Relaxed point defects in Sr3B2N4 (Fd-3m)

Each is one defect in a periodic cell, named by the atoms that it adds and removes. Nearby atoms may have rearranged, and its site needn't be the most stable one. Unless it was free, the lattice is the bulk crystal's, which may come from another functional.

Na in place of one Sr atom (B12N24NaSr17, charge -1), loosely relaxed in r2SCAN:
54
Lattice="7.6468 -7.6468 0 0 -7.6468 -7.6468 7.6468 0 -7.6468" pbc="T T T"
N 11.468 -11.471 -13.969
Sr 13.301 -13.304 -13.307
Sr 9.648 -9.643 -13.304
N 7.651 -7.65 -12.877
N 11.47 -13.968 -11.471
N 8.98 -11.47 -11.474
N 13.97 -11.473 -11.473
N 11.478 -8.977 -11.475
B 7.647 -7.643 -11.537
N 7.642 -7.636 -10.195
Sr 9.644 -13.3 -9.638
Sr 9.609 -9.6 -9.597
Sr 13.302 -9.647 -9.644
Sr 5.699 -5.698 -9.594
Sr 5.902 -9.394 -9.398
Sr 9.409 -5.889 -9.403
N 11.482 -11.472 -8.978
N 7.652 -10.191 -7.65
N 12.877 -7.653 -7.656
B 3.764 -7.646 -7.652
N 5.106 -7.646 -7.658
N 7.649 -5.104 -7.652
B 7.652 -3.762 -7.651
N 7.655 -2.421 -7.65
N 7.645 -12.873 -7.647
B 7.649 -11.533 -7.649
N 2.424 -7.646 -7.647
N 10.196 -7.631 -7.636
B 11.537 -7.643 -7.646
B 3.828 -3.825 -7.639
N 3.82 -3.824 -6.303
Sr 9.406 -9.396 -5.905
Sr 5.89 -5.887 -5.898
Sr 1.857 -5.799 -5.798
Sr 5.796 -1.861 -5.802
Sr 5.701 -9.598 -5.702
Sr 9.596 -5.696 -5.702
N 7.656 -7.644 -5.103
B 3.827 -7.638 -3.826
B 7.653 -7.646 -3.762
N 3.822 -6.302 -3.823
B 0.015 -3.825 -3.823
N 1.352 -3.825 -3.819
Sr 3.827 -3.823 -3.832
N 6.305 -3.832 -3.832
B 7.641 -3.827 -3.829
N 3.834 -1.35 -3.828
B 3.829 -0.014 -3.826
N 7.651 -7.648 -2.422
Sr 5.798 -5.799 -1.854
Sr 1.859 -1.854 -1.849
N 3.835 -3.826 -1.35
B 3.828 -3.825 -0.014
Na 0.004 -0.005 -0.002

Na in place of one Sr atom (B12N24NaSr17, charge +1), relaxed in r2SCAN:
54
Lattice="7.6468 -7.6468 0 0 -7.6468 -7.6468 7.6468 0 -7.6468" pbc="T T T"
N 11.473 -11.201 -14.067
Sr 13.133 -13.069 -13.372
Sr 9.686 -9.68 -13.178
N 7.385 -7.504 -12.799
N 13.971 -11.616 -11.515
B 7.643 -7.623 -11.485
N 11.472 -8.927 -11.414
B 7.655 -3.86 -11.429
N 8.947 -11.431 -11.335
N 7.884 -7.734 -10.168
Sr 13.256 -9.846 -9.768
Sr 9.651 -13.368 -9.746
Sr 9.679 -9.739 -9.602
Sr 5.922 -5.856 -9.497
Sr 6.022 -9.435 -9.353
Sr 9.535 -5.81 -9.412
N 11.565 -11.717 -8.954
N 12.66 -7.861 -8.114
N 7.545 -12.813 -7.781
N 7.628 -5.131 -7.787
B 7.673 -11.48 -7.692
N 5.096 -7.655 -7.715
B 11.441 -11.467 -7.639
N 7.794 -10.151 -7.609
B 3.761 -7.605 -7.617
Sr 15.208 -7.638 -7.63
B 7.668 -3.805 -7.636
N 2.422 -7.571 -7.519
N 7.704 -2.471 -7.484
B 11.7 -7.555 -7.28
N 10.685 -7.233 -6.427
N 3.66 -3.547 -6.33
Sr 5.898 -5.892 -5.947
Sr 9.232 -9.283 -5.76
Sr 1.824 -5.637 -5.753
Na 9.373 -5.383 -5.755
Sr 5.634 -9.489 -5.743
Sr 5.804 -1.986 -5.745
N 7.327 -7.723 -5.038
N 11.077 -6.838 -4.999
B 11.39 -7.876 -4.168
N 6.29 -3.895 -4.001
B 3.778 -7.591 -3.859
N 3.742 -6.252 -3.949
Sr 3.815 -3.75 -3.853
B 7.622 -3.843 -3.845
B 7.62 -7.707 -3.742
N 1.343 -3.747 -3.683
N 4.026 -1.217 -3.361
N 7.893 -7.706 -2.43
Sr 5.756 -5.822 -2.116
Sr 1.993 -1.932 -1.695
N 3.895 -4.058 -1.396
B 3.856 -3.814 -0.079

Na in place of one Sr atom (B12N24NaSr17, charge +3), loosely relaxed in r2SCAN:
54
Lattice="7.6468 -7.6468 0 0 -7.6468 -7.6468 7.6468 0 -7.6468" pbc="T T T"
N 11.455 -11.492 -13.953
Sr 13.243 -13.308 -13.285
Sr 9.639 -9.722 -13.276
N 7.628 -7.648 -12.839
N 8.934 -11.416 -11.651
N 11.541 -14.001 -11.628
N 11.479 -8.972 -11.459
B 7.606 -7.693 -11.493
N 13.971 -11.478 -11.449
B 11.486 -7.641 -11.378
B 7.657 -3.799 -11.379
Sr 9.804 -13.118 -10.122
N 7.621 -7.693 -10.148
Sr 13.295 -9.665 -9.58
Sr 9.615 -9.563 -9.621
Sr 5.714 -5.707 -9.627
Sr 5.858 -9.498 -9.387
Sr 9.388 -5.91 -9.313
N 11.467 -11.465 -8.951
N 4.505 -7.461 -7.765
N 8.645 -13.318 -7.712
B 8.393 -11.958 -7.729
N 7.83 -10.765 -7.745
N 12.891 -7.552 -7.651
B 3.318 -6.885 -7.729
N 1.962 -6.624 -7.697
B 3.856 -11.44 -7.64
N 10.208 -7.724 -7.636
B 11.55 -7.642 -7.645
N 7.573 -5.085 -7.636
B 3.781 -3.876 -7.613
B 7.663 -3.744 -7.646
N 7.761 -2.404 -7.646
Na 7.553 -0.098 -7.64
N 3.762 -3.914 -6.269
Sr 9.397 -9.496 -5.906
Sr 5.797 -5.875 -5.9
Sr 9.517 -5.79 -5.834
Sr 5.79 -1.859 -5.775
Sr 5.584 -9.731 -5.521
Sr 1.836 -5.799 -5.237
N 7.535 -7.755 -5.149
B 11.503 -7.686 -3.899
B 7.603 -3.795 -3.893
B 7.615 -7.676 -3.807
Sr 3.847 -3.807 -3.785
N 6.275 -3.823 -3.785
N 3.826 -1.37 -3.814
N 1.349 -3.781 -3.667
N 3.828 -6.303 -3.647
N 7.701 -7.588 -2.466
Sr 5.787 -5.803 -1.934
Sr 1.876 -1.848 -1.932
N 3.907 -3.728 -1.328

Na in place of one Sr atom (B12N24NaSr17, charge +2, atomic moments summing to 0.7 μB), relaxed in r2SCAN:
54
Lattice="7.6468 -7.6468 0 0 -7.6468 -7.6468 7.6468 0 -7.6468" pbc="T T T"
N 11.462 -11.483 -13.957
Sr 13.222 -13.325 -13.278
Sr 9.647 -9.711 -13.278
N 7.652 -7.653 -12.837
N 11.522 -14.007 -11.65
N 8.949 -11.405 -11.645
N 13.976 -11.489 -11.459
N 11.491 -8.977 -11.464
B 7.615 -7.689 -11.492
B 11.497 -7.645 -11.39
B 7.661 -3.805 -11.38
Sr 9.829 -13.106 -10.122
N 7.615 -7.684 -10.146
Sr 13.307 -9.656 -9.571
Sr 9.641 -9.559 -9.612
Sr 5.73 -5.69 -9.617
Sr 5.835 -9.487 -9.412
Sr 9.405 -5.899 -9.305
N 11.488 -11.463 -8.96
N 4.513 -7.449 -7.77
N 8.654 -13.31 -7.718
B 8.416 -11.948 -7.73
N 7.858 -10.755 -7.749
N 12.898 -7.563 -7.654
B 3.328 -6.873 -7.732
N 1.971 -6.622 -7.709
N 7.77 -2.403 -7.652
B 3.869 -11.441 -7.646
N 10.213 -7.708 -7.636
B 11.557 -7.637 -7.646
N 7.571 -5.085 -7.645
B 3.795 -3.865 -7.62
B 7.67 -3.743 -7.649
Na 7.561 -0.094 -7.645
N 3.767 -3.898 -6.277
Sr 9.435 -9.472 -5.901
Sr 5.805 -5.868 -5.894
Sr 9.522 -5.779 -5.852
Sr 5.808 -1.858 -5.779
Sr 5.603 -9.72 -5.515
N 7.547 -7.755 -5.163
Sr 1.839 -5.792 -5.239
B 7.618 -3.797 -3.895
B 3.868 -0.044 -3.896
B 7.62 -7.682 -3.818
Sr 3.848 -3.808 -3.8
N 6.29 -3.839 -3.795
N 3.862 -1.373 -3.793
N 3.835 -6.307 -3.664
N 1.352 -3.788 -3.654
N 7.698 -7.607 -2.476
Sr 5.786 -5.806 -1.936
Sr 1.888 -1.853 -1.928
N 3.926 -3.746 -1.334
